Relaxed structures from a DFT study of an adlayer of PF3 on Si-terminated PtSi(011) (axes b < a < c)

They can include metastable forms and reference structures, such as a clean host or a free molecule. Learned potentials proposed many of the starting structures, and made any amorphous part.

A slab (F27P9Pt48Si48), relaxed in rev-vdW-DF2 with the first 48 atoms held:
132
Lattice="13.2958 0 0 -5.9615 11.8844 0 0 0 25" pbc="T T F"
Si 6.135 1.099 6
Si 12.101 1.52 6
Si 1.321 4.07 6
Si 7.286 4.491 6
Si -3.494 7.041 6
Si 2.472 7.462 6
Si 4.988 10.012 6
Si -2.342 10.433 6
Pt 3.877 0.831 6.859
Pt 8.06 2.352 6.859
Pt -0.938 3.802 6.859
Pt 3.245 5.323 6.859
Pt 7.544 6.773 6.859
Pt -1.569 8.294 6.859
Pt 2.729 9.744 6.859
Pt 6.912 11.265 6.859
Pt 10.164 0.376 7.21
Pt 1.167 1.826 7.21
Pt 5.35 3.347 7.21
Pt 9.648 4.797 7.21
Pt 0.535 6.318 7.21
Pt 4.834 7.768 7.21
Pt -4.279 9.289 7.21
Pt 0.019 10.739 7.21
Si 7.906 0.108 8.069
Si 10.422 2.658 8.069
Si 3.091 3.079 8.069
Si 5.607 5.629 8.069
Si -1.723 6.051 8.069
Si 0.793 8.601 8.069
Si 6.758 9.022 8.069
Si -4.021 11.572 8.069
Si 4.608 0.151 9.099
Si 7.124 2.701 9.099
Si -0.206 3.122 9.099
Si 2.31 5.672 9.099
Si 8.275 6.093 9.099
Si -2.505 8.643 9.099
Si 3.461 9.065 9.099
Si 5.977 11.615 9.099
Pt 0.567 0.984 9.958
Pt 4.866 2.433 9.958
Pt 9.049 3.955 9.958
Pt 0.051 5.405 9.958
Pt 4.234 6.926 9.958
Pt 8.533 8.376 9.958
Pt -0.58 9.897 9.958
Pt 3.719 11.347 9.958
Pt 6.375 4.924 10.237
Pt 1.564 7.893 10.234
Pt -3.283 10.873 10.25
Pt 6.928 0.469 10.297
Pt 11.187 1.966 10.299
Pt 2.128 3.419 10.282
Pt -2.671 6.388 10.297
Pt 5.775 9.387 10.287
Si 8.933 1.635 11.04
Si 4.12 4.627 11.021
Si 6.509 7.237 11.025
Si -0.692 7.617 11.048
Si 1.69 10.194 11.05
Si 2.876 1.269 11.127
Si 7.763 10.57 11.102
Si -1.903 4.243 11.243
Si -0.537 1.239 12.249
Si 7.99 4.231 12.225
Si 4.406 10.428 12.25
Si 5.511 1.502 12.261
Si 0.637 4.558 12.307
Si 9.092 7.536 12.27
Si 3.338 7.14 12.374
Si -1.45 10.138 12.433
Pt 5.704 3.868 12.899
Pt 0.929 6.885 12.89
Pt 1.487 2.333 13.016
Pt 2.96 4.76 13.043
Pt -3.94 9.867 13.023
Pt 10.477 0.941 13.071
Pt 7.73 1.781 13.089
Pt 9.97 5.346 13.061
Pt -1.902 7.801 13.071
Pt 2.417 9.346 13.114
Pt 3.649 0.377 13.234
Pt 7.059 6.41 13.16
Pt 6.594 10.805 13.222
Pt -1.215 3.455 13.647
Si 9.646 3.111 13.89
Si 2.603 11.571 13.934
Si 1.297 0.12 13.993
Si 7.35 8.658 13.961
Pt 4.931 8.109 14.135
Si 3.831 2.764 14.184
Si -0.963 5.905 14.227
Pt 0.221 11.041 14.226
Si 4.851 5.692 14.298
Si 0.077 8.66 14.304
P -0.726 2.856 15.767
P 8.917 3.585 16.03
P 8.07 8.055 16.081
P 4.285 8.775 16.148
P 1.888 -0.001 16.238
F 12.102 1.414 16.202
F 7.392 3.825 16.209
P 4.33 4.201 16.199
P -0.312 7.161 16.177
F -3.717 7.788 16.346
F 0.732 2.816 16.358
P 0.357 11.567 16.391
F 4.27 10.319 16.498
F 2.838 8.404 16.631
F -3.313 10.555 16.566
F 2.854 4.43 16.723
F 0.933 6.323 16.691
F 7.439 6.764 16.687
F 2.849 1.066 16.843
F 6.693 1.157 16.807
F 9.476 4.822 16.795
F -1.388 3.664 16.946
F 9.163 2.462 17.091
F -1.483 6.567 17.106
F 4.781 2.994 17.16
F 5.014 5.27 17.224
F -0.094 8.375 17.248
F 7.75 9.064 17.233
F 1.464 10.835 17.24
F 5.053 8.28 17.436
F -0.847 11.351 17.38
F -5.139 11.833 17.388
F 5.827 10.963 19.099
F 11.586 1.464 19.196
P 10.661 0.174 19.359
F 10.671 0.111 20.949

A slab (F27P9Pt48Si48), relaxed in rev-vdW-DF2 with the first 48 atoms held:
132
Lattice="13.2958 0 0 -5.9615 11.8844 0 0 0 25" pbc="T T F"
Si 6.135 1.099 6
Si 12.101 1.52 6
Si 1.321 4.07 6
Si 7.286 4.491 6
Si -3.494 7.041 6
Si 2.472 7.462 6
Si 4.988 10.012 6
Si -2.342 10.433 6
Pt 3.877 0.831 6.859
Pt 8.06 2.352 6.859
Pt -0.938 3.802 6.859
Pt 3.245 5.323 6.859
Pt 7.544 6.773 6.859
Pt -1.569 8.294 6.859
Pt 2.729 9.744 6.859
Pt 6.912 11.265 6.859
Pt 10.164 0.376 7.21
Pt 1.167 1.826 7.21
Pt 5.35 3.347 7.21
Pt 9.648 4.797 7.21
Pt 0.535 6.318 7.21
Pt 4.834 7.768 7.21
Pt -4.279 9.289 7.21
Pt 0.019 10.739 7.21
Si 7.906 0.108 8.069
Si 10.422 2.658 8.069
Si 3.091 3.079 8.069
Si 5.607 5.629 8.069
Si -1.723 6.051 8.069
Si 0.793 8.601 8.069
Si 6.758 9.022 8.069
Si -4.021 11.572 8.069
Si 4.608 0.151 9.099
Si 7.124 2.701 9.099
Si -0.206 3.122 9.099
Si 2.31 5.672 9.099
Si 8.275 6.093 9.099
Si -2.505 8.643 9.099
Si 3.461 9.065 9.099
Si 5.977 11.615 9.099
Pt 0.567 0.984 9.958
Pt 4.866 2.433 9.958
Pt 9.049 3.955 9.958
Pt 0.051 5.405 9.958
Pt 4.234 6.926 9.958
Pt 8.533 8.376 9.958
Pt -0.58 9.897 9.958
Pt 3.719 11.347 9.958
Pt 11.196 1.944 10.238
Pt 6.345 4.934 10.233
Pt -3.254 10.888 10.244
Pt 6.963 0.449 10.293
Pt 2.118 3.425 10.298
Pt -2.696 6.416 10.299
Pt 1.544 7.916 10.315
Pt 5.795 9.37 10.29
Si 8.939 1.673 11.036
Si -1.97 4.257 11.025
Si 7.777 10.579 11.047
Si 2.815 1.299 11.147
Si 4.103 4.614 11.093
Si 6.55 7.22 11.098
Si -0.717 7.612 11.1
Si 1.766 10.19 11.253
Si -1.612 10.164 12.217
Si -0.41 1.201 12.281
Si 5.428 1.609 12.261
Si 0.646 4.651 12.288
Si 3.147 7.232 12.263
Si 9.248 7.396 12.26
Si 4.352 10.517 12.325
Si 8.172 4.197 12.394
Pt -3.909 9.767 12.834
Pt 10.546 0.962 12.893
Pt 5.711 3.924 12.989
Pt 0.345 11.312 13.04
Pt 7.739 1.872 13.059
Pt 1.414 2.548 13.12
Pt 0.863 6.958 13.082
Pt 5.187 8.321 13.05
Pt 6.7 10.767 13.132
Pt 3.45 0.439 13.236
Pt -1.415 3.484 13.155
Pt 2.988 4.935 13.188
Pt 7.326 6.318 13.174
Pt -1.856 7.825 13.228
Pt 2.454 9.447 13.68
Si -1.139 5.694 14.023
Si 5.009 6.057 13.961
Si 0.018 9.145 14.044
Si 3.748 2.729 14.059
Si 8.663 0.008 14.244
Si 7.523 8.668 14.165
Si 9.668 2.775 14.311
Pt 9.791 5.168 14.267
Si -4.585 11.468 14.417
P 0.653 1.644 15.39
F -0.115 3.064 15.777
P 3.113 8.914 15.765
P 0.016 5.633 16.142
P -0.519 10.253 16.137
F -1.876 11.02 16.096
F 12.78 0.884 16.207
P 9.318 1.29 16.207
F 1.488 5.125 16.226
F 3.106 7.378 16.159
P -4.92 9.819 16.2
P 5.2 5.442 16.253
F 4.513 9.305 16.337
P 9.406 5.677 16.39
F 1.751 1.843 16.529
F -3.673 8.862 16.485
F 6.328 4.408 16.564
F 0.214 7.097 16.672
F 0.426 11.379 16.66
F 8.166 6.558 16.806
F 7.988 1.809 16.899
F 4.018 4.749 17.016
F 2.224 9.385 16.983
F 10.404 2.078 17.098
F 7.228 9.236 17.148
F 3.561 11.863 17.137
F -2.796 6.459 17.226
F 4.671 1.845 17.302
F 5.544 6.574 17.272
F 9.163 4.506 17.409
F -0.563 4.994 17.445
F -4.478 10.87 17.365
F -0.735 9.441 17.457
P 4.103 1.728 18.791
F 4.508 0.205 19.037
F 5.346 2.399 19.529

A slab (F27P9Pt48Si48), relaxed in rev-vdW-DF2 with the first 48 atoms held:
132
Lattice="13.2958 0 0 -5.9615 11.8844 0 0 0 25" pbc="T T F"
Si 6.135 1.099 6
Si 12.101 1.52 6
Si 1.321 4.07 6
Si 7.286 4.491 6
Si -3.494 7.041 6
Si 2.472 7.462 6
Si 4.988 10.012 6
Si -2.342 10.433 6
Pt 3.877 0.831 6.859
Pt 8.06 2.352 6.859
Pt -0.938 3.802 6.859
Pt 3.245 5.323 6.859
Pt 7.544 6.773 6.859
Pt -1.569 8.294 6.859
Pt 2.729 9.744 6.859
Pt 6.912 11.265 6.859
Pt 10.164 0.376 7.21
Pt 1.167 1.826 7.21
Pt 5.35 3.347 7.21
Pt 9.648 4.797 7.21
Pt 0.535 6.318 7.21
Pt 4.834 7.768 7.21
Pt -4.279 9.289 7.21
Pt 0.019 10.739 7.21
Si 7.906 0.108 8.069
Si 10.422 2.658 8.069
Si 3.091 3.079 8.069
Si 5.607 5.629 8.069
Si -1.723 6.051 8.069
Si 0.793 8.601 8.069
Si 6.758 9.022 8.069
Si -4.021 11.572 8.069
Si 4.608 0.151 9.099
Si 7.124 2.701 9.099
Si -0.206 3.122 9.099
Si 2.31 5.672 9.099
Si 8.275 6.093 9.099
Si -2.505 8.643 9.099
Si 3.461 9.065 9.099
Si 5.977 11.615 9.099
Pt 0.567 0.984 9.958
Pt 4.866 2.433 9.958
Pt 9.049 3.955 9.958
Pt 0.051 5.405 9.958
Pt 4.234 6.926 9.958
Pt 8.533 8.376 9.958
Pt -0.58 9.897 9.958
Pt 3.719 11.347 9.958
Pt 6.38 4.928 10.23
Pt 1.565 7.897 10.218
Pt -3.279 10.88 10.239
Pt 6.935 0.465 10.292
Pt 11.187 1.966 10.316
Pt 2.126 3.43 10.255
Pt -2.665 6.38 10.299
Pt 5.777 9.39 10.305
Si 4.116 4.633 11.013
Si 6.513 7.238 11.031
Si -0.691 7.615 11.042
Si 2.851 1.279 11.117
Si 8.937 1.627 11.08
Si 1.696 10.192 11.063
Si 7.769 10.574 11.111
Si -1.891 4.23 11.254
Si 8.017 4.208 12.229
Si -0.514 1.198 12.268
Si 5.551 1.482 12.276
Si 0.642 4.542 12.312
Si 9.118 7.526 12.268
Si 4.369 10.441 12.252
Si 3.347 7.155 12.396
Si -1.467 10.133 12.399
Pt 5.725 3.865 12.859
Pt 0.94 6.875 12.852
Pt 1.495 2.315 13
Pt 2.965 4.754 13.045
Pt -3.919 9.88 12.95
Pt 10.497 0.928 13.095
Pt 9.995 5.327 13.055
Pt -1.878 7.796 13.082
Pt 2.393 9.359 13.146
Pt 3.622 0.389 13.206
Pt 7.76 1.785 13.151
Pt 7.09 6.413 13.159
Pt 6.569 10.756 13.201
Pt -1.177 3.442 13.683
Si 9.684 3.101 13.952
Si 7.341 8.647 13.964
Si 1.273 0.066 14.055
Si 3.839 2.764 14.147
Si 2.622 11.568 14.057
Si -0.953 5.898 14.233
Pt 4.93 8.058 14.196
Pt 0.201 11.08 14.176
Si 4.866 5.648 14.287
Si 0.107 8.665 14.282
P -0.532 2.831 15.762
P 9.035 4.005 15.991
F 7.682 4.772 15.994
P 4.615 4.04 16.135
P -0.069 7.107 16.126
P 8.366 8.716 16.068
F 12.535 1.33 16.184
F -3.386 8.84 16.229
F 0.935 3.013 16.263
P 4.331 8.475 16.289
P -0.384 11.527 16.283
F 4.385 0.627 16.61
F 5.746 2.996 16.584
F 0.836 5.879 16.637
F 9.936 5.067 16.692
F 3.585 9.806 16.714
F 3.343 7.441 16.927
F -1.262 3.492 16.995
F 8.097 7.5 17.008
F 7.895 9.909 16.952
F 3.393 3.67 17.086
F -1.338 7.034 17.087
F 0.727 8.119 17.12
F -0.921 10.315 17.127
F 8.795 3.014 17.178
F 5.16 5.153 17.199
F 6.633 0.2 17.311
F 5.415 8.477 17.44
P 10.44 0.369 18.482
F 5.803 11.361 18.462
F -3.458 11.113 18.83
P 1.961 0.731 18.854
F 11.022 1.577 19.343
F 3.266 1.412 19.453
F 3.728 11.489 19.654
F 1.129 0.632 20.205

A slab (F27P9Pt48Si48), relaxed in rev-vdW-DF2 with the first 48 atoms held:
132
Lattice="13.2958 0 0 -5.9615 11.8844 0 0 0 25" pbc="T T F"
Si 6.135 1.099 6
Si 12.101 1.52 6
Si 1.321 4.07 6
Si 7.286 4.491 6
Si -3.494 7.041 6
Si 2.472 7.462 6
Si 4.988 10.012 6
Si -2.342 10.433 6
Pt 3.877 0.831 6.859
Pt 8.06 2.352 6.859
Pt -0.938 3.802 6.859
Pt 3.245 5.323 6.859
Pt 7.544 6.773 6.859
Pt -1.569 8.294 6.859
Pt 2.729 9.744 6.859
Pt 6.912 11.265 6.859
Pt 10.164 0.376 7.21
Pt 1.167 1.826 7.21
Pt 5.35 3.347 7.21
Pt 9.648 4.797 7.21
Pt 0.535 6.318 7.21
Pt 4.834 7.768 7.21
Pt -4.279 9.289 7.21
Pt 0.019 10.739 7.21
Si 7.906 0.108 8.069
Si 10.422 2.658 8.069
Si 3.091 3.079 8.069
Si 5.607 5.629 8.069
Si -1.723 6.051 8.069
Si 0.793 8.601 8.069
Si 6.758 9.022 8.069
Si -4.021 11.572 8.069
Si 4.608 0.151 9.099
Si 7.124 2.701 9.099
Si -0.206 3.122 9.099
Si 2.31 5.672 9.099
Si 8.275 6.093 9.099
Si -2.505 8.643 9.099
Si 3.461 9.065 9.099
Si 5.977 11.615 9.099
Pt 0.567 0.984 9.958
Pt 4.866 2.433 9.958
Pt 9.049 3.955 9.958
Pt 0.051 5.405 9.958
Pt 4.234 6.926 9.958
Pt 8.533 8.376 9.958
Pt -0.58 9.897 9.958
Pt 3.719 11.347 9.958
Pt 11.194 1.951 10.242
Pt 6.352 4.93 10.239
Pt 6.961 0.444 10.289
Pt 2.119 3.442 10.274
Pt -2.691 6.423 10.302
Pt 1.544 7.906 10.316
Pt 5.79 9.373 10.264
Pt -3.273 10.876 10.266
Si 8.934 1.668 11.04
Si -1.969 4.263 11.032
Si 2.849 1.297 11.093
Si 4.111 4.626 11.082
Si 6.536 7.226 11.079
Si -0.712 7.605 11.084
Si 7.786 10.543 11.093
Si 1.762 10.185 11.252
Si 9.207 7.505 12.25
Si -1.631 10.135 12.237
Si -0.426 1.232 12.281
Si 5.457 1.625 12.268
Si 0.644 4.615 12.286
Si 3.113 7.226 12.255
Si 4.356 10.55 12.305
Si 8.158 4.208 12.375
Pt 10.542 0.983 12.91
Pt 5.707 3.95 13.007
Pt 5.149 8.333 12.992
Pt -3.925 9.834 13.049
Pt 7.743 1.887 13.068
Pt 1.516 2.465 13.06
Pt 7.303 6.338 13.149
Pt 0.841 6.947 13.116
Pt 0.362 11.29 13.052
Pt 3.534 0.398 13.194
Pt -1.382 3.474 13.163
Pt 2.954 4.933 13.165
Pt -1.88 7.809 13.187
Pt 6.679 10.776 13.167
Pt 2.495 9.466 13.677
Si -1.112 5.681 14.023
Si 4.97 6.076 13.961
Si 0.057 9.105 13.999
Si 1.282 0.116 14.111
Si 3.765 2.772 14.05
Si 7.474 8.638 14.114
Pt 9.793 5.2 14.214
Si 8.651 0.034 14.266
Si 9.678 2.803 14.316
F -0.449 1.76 15.74
P 3.247 9.096 15.766
P 1.166 1.622 15.904
F 5.268 1.483 16.109
P 3.653 1.614 16.094
P 9.418 1.308 16.2
P 9.142 5.958 16.19
F 4.755 9.231 16.186
F 1.241 3.206 16.308
P -0.546 5.469 16.322
P 4.843 5.498 16.302
P -0.395 9.558 16.254
F 2.959 7.664 16.374
F 3.51 0.095 16.625
F 7.61 5.963 16.567
F 9.445 7.455 16.589
F 10.461 0.22 16.733
F 5.664 4.245 16.733
F -1.871 9.418 16.702
F 3.425 5.049 16.765
F 0.872 5.74 16.904
F 0.028 10.917 16.862
F 2.644 9.937 16.956
F 8.121 1.074 17.096
F -1.028 4.241 17.135
F -1.322 6.597 17.09
F 9.995 2.424 17.232
F 0.301 8.593 17.272
F 1.035 1.007 17.379
F 5.195 6.5 17.444
F 3.6 2.394 17.479
F 9.633 5.261 17.513
P 7.582 10.003 17.694
F 7.103 8.542 18.131
F -4.353 10.022 18.522
F 6.683 10.816 18.721

A slab (F27P9Pt48Si48), relaxed in rev-vdW-DF2 with the first 48 atoms held:
132
Lattice="13.2958 0 0 -5.9615 11.8844 0 0 0 25" pbc="T T F"
Si 6.135 1.099 6
Si 12.101 1.52 6
Si 1.321 4.07 6
Si 7.286 4.491 6
Si -3.494 7.041 6
Si 2.472 7.462 6
Si 4.988 10.012 6
Si -2.342 10.433 6
Pt 3.877 0.831 6.859
Pt 8.06 2.352 6.859
Pt -0.938 3.802 6.859
Pt 3.245 5.323 6.859
Pt 7.544 6.773 6.859
Pt -1.569 8.294 6.859
Pt 2.729 9.744 6.859
Pt 6.912 11.265 6.859
Pt 10.164 0.376 7.21
Pt 1.167 1.826 7.21
Pt 5.35 3.347 7.21
Pt 9.648 4.797 7.21
Pt 0.535 6.318 7.21
Pt 4.834 7.768 7.21
Pt -4.279 9.289 7.21
Pt 0.019 10.739 7.21
Si 7.906 0.108 8.069
Si 10.422 2.658 8.069
Si 3.091 3.079 8.069
Si 5.607 5.629 8.069
Si -1.723 6.051 8.069
Si 0.793 8.601 8.069
Si 6.758 9.022 8.069
Si -4.021 11.572 8.069
Si 4.608 0.151 9.099
Si 7.124 2.701 9.099
Si -0.206 3.122 9.099
Si 2.31 5.672 9.099
Si 8.275 6.093 9.099
Si -2.505 8.643 9.099
Si 3.461 9.065 9.099
Si 5.977 11.615 9.099
Pt 0.567 0.984 9.958
Pt 4.866 2.433 9.958
Pt 9.049 3.955 9.958
Pt 0.051 5.405 9.958
Pt 4.234 6.926 9.958
Pt 8.533 8.376 9.958
Pt -0.58 9.897 9.958
Pt 3.719 11.347 9.958
Pt 6.343 4.926 10.248
Pt 6.965 0.444 10.284
Pt 11.194 1.959 10.25
Pt 2.117 3.431 10.291
Pt -2.688 6.431 10.303
Pt 1.542 7.902 10.277
Pt 5.787 9.367 10.261
Pt -3.272 10.866 10.261
Si 8.934 1.669 11.041
Si 2.871 1.284 11.054
Si -1.971 4.275 11.05
Si 4.098 4.639 11.087
Si 6.55 7.222 11.081
Si -0.707 7.608 11.125
Si 7.786 10.532 11.071
Si 1.709 10.179 11.246
Si 5.525 1.63 12.241
Si 9.236 7.491 12.25
Si -1.572 10.12 12.245
Si -0.434 1.275 12.26
Si 0.67 4.619 12.289
Si 3.109 7.244 12.257
Si 4.327 10.558 12.305
Si 8.208 4.219 12.394
Pt 10.554 0.982 12.932
Pt 5.748 3.96 13.027
Pt 5.16 8.368 12.976
Pt 7.79 1.904 13.092
Pt 1.527 2.453 13.103
Pt 0.832 6.965 13.06
Pt -3.898 9.842 13.055
Pt 0.375 11.307 13.103
Pt 3.606 0.417 13.163
Pt -1.355 3.469 13.185
Pt 2.979 4.943 13.206
Pt 7.328 6.338 13.16
Pt -1.876 7.827 13.226
Pt 6.679 10.79 13.162
Pt 2.415 9.427 13.569
Si 1.32 0.14 13.902
Si 4.99 6.125 13.934
Si 3.825 2.768 13.966
Si -1.104 5.695 13.99
Si 7.463 8.643 14.073
Si 2.685 11.87 14.244
Pt 9.8 5.206 14.251
Si -0.076 9.173 14.276
Si 9.714 2.801 14.359
P 2.888 9.013 15.739
P 0.658 0.686 16.003
P 4.664 1.954 16.008
F 1.34 4.683 16.141
P -0.064 5.37 16.064
P 9.52 1.197 16.181
F -0.487 1.717 16.237
F 6.204 2.1 16.189
P 5.283 5.885 16.226
P 9.482 5.908 16.328
F 2.768 7.53 16.279
F 4.304 9.343 16.326
F 4.48 0.451 16.411
F 10.634 0.112 16.575
F 6.374 4.861 16.7
F 8.41 7.015 16.694
F 2.014 9.708 16.846
F 1.764 1.354 16.896
F 0.197 6.638 16.936
F 7.555 11.412 16.954
F -0.825 4.465 17.092
F 4.081 5.329 17.063
F -2.599 6.616 17.084
F 5.676 7.123 17.09
F 8.334 0.827 17.2
F 10.141 2.265 17.251
F 4.176 2.62 17.344
F 9.111 4.88 17.457
P -2.8 9.656 17.871
F -1.239 9.451 18.133
F -2.948 11.059 18.621
F -3.336 8.741 19.055
P 6.425 0.135 19.585
F 1.533 10.843 19.639
F 7.281 1.239 20.349
F -0.425 11.55 20.821

A slab (F27P9Pt48Si48), relaxed in rev-vdW-DF2 with the first 48 atoms held:
132
Lattice="13.2958 0 0 -5.9615 11.8844 0 0 0 25" pbc="T T F"
Si 6.135 1.099 6
Si 12.101 1.52 6
Si 1.321 4.07 6
Si 7.286 4.491 6
Si -3.494 7.041 6
Si 2.472 7.462 6
Si 4.988 10.012 6
Si -2.342 10.433 6
Pt 3.877 0.831 6.859
Pt 8.06 2.352 6.859
Pt -0.938 3.802 6.859
Pt 3.245 5.323 6.859
Pt 7.544 6.773 6.859
Pt -1.569 8.294 6.859
Pt 2.729 9.744 6.859
Pt 6.912 11.265 6.859
Pt 10.164 0.376 7.21
Pt 1.167 1.826 7.21
Pt 5.35 3.347 7.21
Pt 9.648 4.797 7.21
Pt 0.535 6.318 7.21
Pt 4.834 7.768 7.21
Pt -4.279 9.289 7.21
Pt 0.019 10.739 7.21
Si 7.906 0.108 8.069
Si 10.422 2.658 8.069
Si 3.091 3.079 8.069
Si 5.607 5.629 8.069
Si -1.723 6.051 8.069
Si 0.793 8.601 8.069
Si 6.758 9.022 8.069
Si -4.021 11.572 8.069
Si 4.608 0.151 9.099
Si 7.124 2.701 9.099
Si -0.206 3.122 9.099
Si 2.31 5.672 9.099
Si 8.275 6.093 9.099
Si -2.505 8.643 9.099
Si 3.461 9.065 9.099
Si 5.977 11.615 9.099
Pt 0.567 0.984 9.958
Pt 4.866 2.433 9.958
Pt 9.049 3.955 9.958
Pt 0.051 5.405 9.958
Pt 4.234 6.926 9.958
Pt 8.533 8.376 9.958
Pt -0.58 9.897 9.958
Pt 3.719 11.347 9.958
Pt 6.962 0.443 10.294
Pt 11.191 1.948 10.257
Pt 2.116 3.428 10.285
Pt 6.339 4.923 10.252
Pt -2.684 6.428 10.302
Pt 1.547 7.906 10.316
Pt 5.785 9.368 10.265
Pt -3.279 10.868 10.264
Si 8.935 1.671 11.047
Si -1.97 4.266 11.039
Si 2.867 1.285 11.072
Si 4.093 4.639 11.092
Si 6.55 7.22 11.077
Si -0.71 7.606 11.077
Si 7.781 10.536 11.069
Si 1.763 10.185 11.246
Si 5.511 1.637 12.24
Si 3.113 7.223 12.238
Si 9.216 7.526 12.246
Si -1.617 10.15 12.236
Si -0.452 1.27 12.261
Si 0.655 4.608 12.287
Si 4.329 10.567 12.305
Si 8.205 4.221 12.404
Pt 10.538 0.985 12.961
Pt 5.742 3.964 13.036
Pt 5.144 8.358 12.966
Pt 7.771 1.9 13.09
Pt 1.509 2.444 13.097
Pt 0.846 6.945 13.091
Pt -3.916 9.862 13.093
Pt 0.388 11.303 13.068
Pt 3.607 0.437 13.203
Pt -1.378 3.466 13.181
Pt 2.964 4.94 13.213
Pt 7.334 6.345 13.16
Pt -1.88 7.825 13.184
Pt 6.666 10.793 13.156
Pt 2.479 9.444 13.671
Si 1.311 0.161 13.938
Si 4.984 6.12 13.942
Si 3.811 2.784 13.97
Si -1.114 5.688 13.983
Si 0.053 9.102 13.978
Si 7.445 8.644 14.071
Si 8.642 0.019 14.283
Pt 9.791 5.234 14.266
Si 9.682 2.831 14.358
P 3.145 9.036 15.772
P 0.352 0.41 16.005
F 1.142 4.147 16.014
P -0.084 5.117 16.023
F 12.498 1.46 16.124
P -0.637 9.741 16.107
P 9.313 1.321 16.232
P 4.12 2.285 16.211
P 5.552 5.94 16.183
P 9.641 6.065 16.317
F 3.063 7.554 16.325
F 4.585 9.4 16.271
F -2.168 9.978 16.259
F 3.864 0.806 16.649
F 6.727 4.981 16.588
F 8.647 7.253 16.674
F 7.051 11.048 16.7
F 5.541 2.504 16.814
F -0.057 11.037 16.755
F 10.164 0.147 16.938
F 0.502 6.241 16.943
F -2.366 6.776 16.942
F 7.935 1.249 17.036
F 5.938 7.202 17.026
F 2.337 9.705 16.958
F -0.978 4.35 17.059
F 4.455 5.332 17.137
F 1.24 0.919 17.198
F 9.948 2.402 17.282
F 3.241 2.985 17.303
F -0.407 8.743 17.289
F 9.314 5.147 17.551
F -4.035 9.947 18.455
P 8.286 9.022 19.32
F 9.34 7.878 19.66
F -4.89 9.83 20.688

A slab (F27P9Pt48Si48), relaxed in rev-vdW-DF2 with the first 48 atoms held:
132
Lattice="13.2958 0 0 -5.9615 11.8844 0 0 0 25" pbc="T T F"
Si 6.135 1.099 6
Si 12.101 1.52 6
Si 1.321 4.07 6
Si 7.286 4.491 6
Si -3.494 7.041 6
Si 2.472 7.462 6
Si 4.988 10.012 6
Si -2.342 10.433 6
Pt 3.877 0.831 6.859
Pt 8.06 2.352 6.859
Pt -0.938 3.802 6.859
Pt 3.245 5.323 6.859
Pt 7.544 6.773 6.859
Pt -1.569 8.294 6.859
Pt 2.729 9.744 6.859
Pt 6.912 11.265 6.859
Pt 10.164 0.376 7.21
Pt 1.167 1.826 7.21
Pt 5.35 3.347 7.21
Pt 9.648 4.797 7.21
Pt 0.535 6.318 7.21
Pt 4.834 7.768 7.21
Pt -4.279 9.289 7.21
Pt 0.019 10.739 7.21
Si 7.906 0.108 8.069
Si 10.422 2.658 8.069
Si 3.091 3.079 8.069
Si 5.607 5.629 8.069
Si -1.723 6.051 8.069
Si 0.793 8.601 8.069
Si 6.758 9.022 8.069
Si -4.021 11.572 8.069
Si 4.608 0.151 9.099
Si 7.124 2.701 9.099
Si -0.206 3.122 9.099
Si 2.31 5.672 9.099
Si 8.275 6.093 9.099
Si -2.505 8.643 9.099
Si 3.461 9.065 9.099
Si 5.977 11.615 9.099
Pt 0.567 0.984 9.958
Pt 4.866 2.433 9.958
Pt 9.049 3.955 9.958
Pt 0.051 5.405 9.958
Pt 4.234 6.926 9.958
Pt 8.533 8.376 9.958
Pt -0.58 9.897 9.958
Pt 3.719 11.347 9.958
Pt 11.196 1.944 10.238
Pt 6.344 4.935 10.233
Pt -3.254 10.888 10.244
Pt 6.963 0.449 10.293
Pt 2.118 3.424 10.297
Pt -2.696 6.416 10.298
Pt 1.544 7.916 10.314
Pt 5.795 9.37 10.289
Si 8.939 1.673 11.036
Si -1.97 4.257 11.026
Si 7.778 10.579 11.046
Si 4.104 4.613 11.095
Si 6.551 7.22 11.097
Si -0.717 7.611 11.101
Si 2.814 1.3 11.15
Si 1.764 10.19 11.252
Si -1.612 10.163 12.217
Si -0.409 1.201 12.281
Si 5.424 1.611 12.263
Si 0.65 4.649 12.288
Si 3.148 7.231 12.262
Si 9.251 7.395 12.261
Si 4.351 10.519 12.323
Si 8.172 4.197 12.392
Pt -3.909 9.767 12.834
Pt 10.546 0.963 12.893
Pt 5.71 3.925 12.992
Pt 5.187 8.323 13.048
Pt 0.342 11.314 13.041
Pt 7.736 1.874 13.057
Pt 1.416 2.545 13.123
Pt 0.865 6.957 13.078
Pt 6.7 10.767 13.13
Pt 3.451 0.438 13.238
Pt -1.411 3.483 13.155
Pt 2.99 4.933 13.191
Pt 7.327 6.318 13.172
Pt -1.856 7.824 13.231
Pt 2.452 9.449 13.675
Si -1.132 5.693 14.026
Si 5.009 6.062 13.955
Si 0.017 9.144 14.042
Si 3.751 2.726 14.076
Si 8.661 0.01 14.24
Si 7.522 8.668 14.164
Si 9.667 2.779 14.309
Pt 9.797 5.172 14.263
Si -4.587 11.468 14.415
P 0.652 1.642 15.394
F -0.109 3.064 15.78
P 3.106 8.924 15.764
P 0.02 5.635 16.147
F -1.884 11.017 16.104
F 12.773 0.884 16.202
P 9.302 1.296 16.204
F 1.492 5.132 16.227
P 5.211 5.475 16.241
F 3.107 7.39 16.164
P -4.925 9.821 16.203
P -0.521 10.258 16.151
F 4.5 9.327 16.34
P 9.416 5.681 16.388
F 1.749 1.832 16.533
F 6.337 4.436 16.549
F -3.677 8.866 16.488
F 0.213 7.101 16.674
F 0.406 11.407 16.672
F 8.177 6.561 16.805
F 7.97 1.838 16.882
F 4.031 4.778 17.004
F 2.207 9.395 16.975
F 10.395 2.071 17.097
F 7.221 9.231 17.144
F 3.509 11.874 17.149
F -2.783 6.465 17.216
F 5.558 6.606 17.257
F 9.178 4.511 17.407
F -0.559 4.995 17.447
F -4.493 10.873 17.365
F -0.731 9.457 17.478
P 4.481 1.835 18.292
F 4.595 0.416 19.012
F 3.255 2.403 19.131
F 5.64 2.577 19.095
